Relaxed surfaces of SnPdNa2 (F-43m)

Miller indices refer to the conventional cell with roughly a = 6.9 Å. A slab's termination, or an adsorbate's site, needn't be the most stable one. Unless it was free, the lattice is the bulk crystal's, which may come from another functional.

A (111) slab (8 Na, 4 Pd and 4 Sn atoms), relaxed in r2SCAN with the first 6 atoms held:
16
Lattice="4.8418 0 0 -2.4209 4.1931 0 0 0 29.6448" pbc="T T F"
Pd 0 0 12.352
Sn 0 2.795 13.34
Na 2.421 1.398 14.328
Na 0 0 15.317
Pd 0 2.795 16.305
Sn 2.421 1.398 17.293
Na 0 2.795 7.095
Pd 2.421 1.398 8.568
Sn 0 0 8.87
Na 0 2.795 10.235
Na 2.421 1.398 11.368
Na 0 0 18.391
Na 0 2.795 19.66
Pd 2.421 1.398 21.168
Sn 0 0 21.475
Na 0 2.795 22.965

A (100) slab (20 Na, 10 Pd and 10 Sn atoms), relaxed in r2SCAN:
40
Lattice="6.8473 0 0 0 6.8473 0 0 0 31.9382" pbc="T T F"
Na 3.424 0 7.368
Sn 0 0 7.842
Na 5.291 2.721 8.034
Na 1.556 4.127 8.034
Pd 1.534 1.544 9.33
Pd 5.313 5.303 9.33
Sn 3.424 0 10.535
Sn 0 3.424 10.732
Na 3.424 3.424 10.665
Na 0 0 10.989
Na 1.808 1.725 12.49
Na 5.039 5.122 12.49
Pd 5.145 1.785 12.648
Pd 1.702 5.062 12.648
Sn 0 0 14.206
Na 3.424 0 14.253
Na 0 3.424 14.265
Sn 3.424 3.424 14.289
Pd 1.742 1.712 15.969
Na 5.172 1.712 15.969
Na 1.675 5.135 15.969
Pd 5.105 5.135 15.969
Sn 3.424 0 17.649
Na 0 0 17.673
Sn 0 3.424 17.732
Na 3.424 3.424 17.686
Pd 5.145 1.638 19.29
Pd 1.702 5.209 19.29
Na 1.808 1.699 19.448
Na 5.039 5.149 19.448
Na 0 3.424 20.95
Sn 0 0 21.206
Na 3.424 0 21.273
Sn 3.424 3.424 21.404
Pd 1.534 1.879 22.609
Pd 5.313 4.968 22.609
Na 5.291 0.703 23.904
Na 1.556 6.144 23.904
Sn 0 3.424 24.096
Na 3.424 3.424 24.57

A (311) slab (28 Na, 14 Pd and 14 Sn atoms), relaxed in r2SCAN with the first 22 atoms held:
56
Lattice="8.3862 0 0 2.7954 9.2713 0 0 0 29.2717" pbc="T T F"
Na 6.988 0.421 12.055
Na 8.386 5.057 12.055
Na 4.193 1.264 12.571
Na 5.591 5.9 12.571
Sn 1.398 2.107 13.087
Sn 2.795 6.743 13.087
Pd 6.988 2.95 13.604
Pd 8.386 7.586 13.604
Na 4.193 3.793 14.12
Na 5.591 8.428 14.12
Na 0 0 14.636
Na 1.398 4.636 14.636
Sn 5.591 0.843 15.152
Sn 6.988 5.478 15.152
Pd 2.795 1.686 15.668
Pd 4.193 6.321 15.668
Na 8.386 2.529 16.184
Na 9.784 7.164 16.184
Na 5.591 3.371 16.7
Na 6.988 8.007 16.7
Sn 2.795 4.214 17.217
Sn 4.193 8.85 17.217
Na 3.459 3.419 7.421
Na 5.424 9.127 7.64
Na 6.745 3.133 7.694
Na 8.579 7.488 7.784
Pd 0.893 2.242 7.984
Sn 8.157 0.133 9.032
Sn 9.531 4.624 9.062
Na 4.002 6.411 9.531
Pd 5.473 0.851 9.613
Pd 6.946 5.521 9.668
Na 2.559 1.75 10.111
Sn 5.096 3.552 10.398
Sn 6.613 8.105 10.546
Na 9.536 7.241 10.631
Na 7.939 2.648 10.673
Pd 2.711 4.365 11.49
Pd 4.071 8.757 11.493
Pd 8.546 4.994 17.299
Pd 6.865 0.481 17.657
Na 3.954 1.299 18.062
Na 5.554 5.914 18.215
Na 2.339 6.813 18.726
Na 1.112 2.35 19.079
Pd 4.031 3.858 19.694
Pd 5.46 8.436 19.733
Sn 6.316 2.286 19.773
Sn 8.326 8.519 19.814
Na 7.716 5.214 20.331
Sn 4.191 6.344 20.999
Sn 3.68 1.435 21.064
Na 0.176 0.128 21.178
Pd 9.933 6.961 21.324
Na 2.442 4.158 22.241
Na 6.794 7.828 22.468

A (331) slab (14 Na, 7 Pd and 7 Sn atoms), relaxed in r2SCAN with the first 10 atoms held:
28
Lattice="4.8418 0 0 2.4209 10.5524 0 0 0 25.4234" pbc="T T F"
Pd 2.421 9.442 10.944
Sn 4.842 7.775 11.337
Na 2.421 6.109 11.73
Na 4.842 4.443 12.123
Pd 2.421 2.777 12.515
Sn 4.842 1.111 12.908
Na 4.842 9.997 13.301
Na 2.421 8.331 13.693
Pd 4.842 6.665 14.086
Sn 2.421 4.998 14.479
Na 4.843 9.91 6.63
Na 4.843 3.389 7.198
Pd 2.422 1.783 8.254
Sn 4.843 0.223 8.391
Na 2.422 7.485 8.739
Sn 2.423 4.303 9.261
Pd 4.844 5.601 9.617
Na 4.843 2.534 10.196
Na 2.421 0.389 10.558
Na 4.841 3.389 14.699
Na 2.42 1.478 15.153
Pd 2.418 10.515 15.744
Sn 4.842 8.766 15.915
Pd 2.421 3.57 16.81
Na 4.842 5.513 16.919
Sn 4.842 2.269 17.342
Na 2.422 7.938 17.525
Na 2.421 0.447 18.147
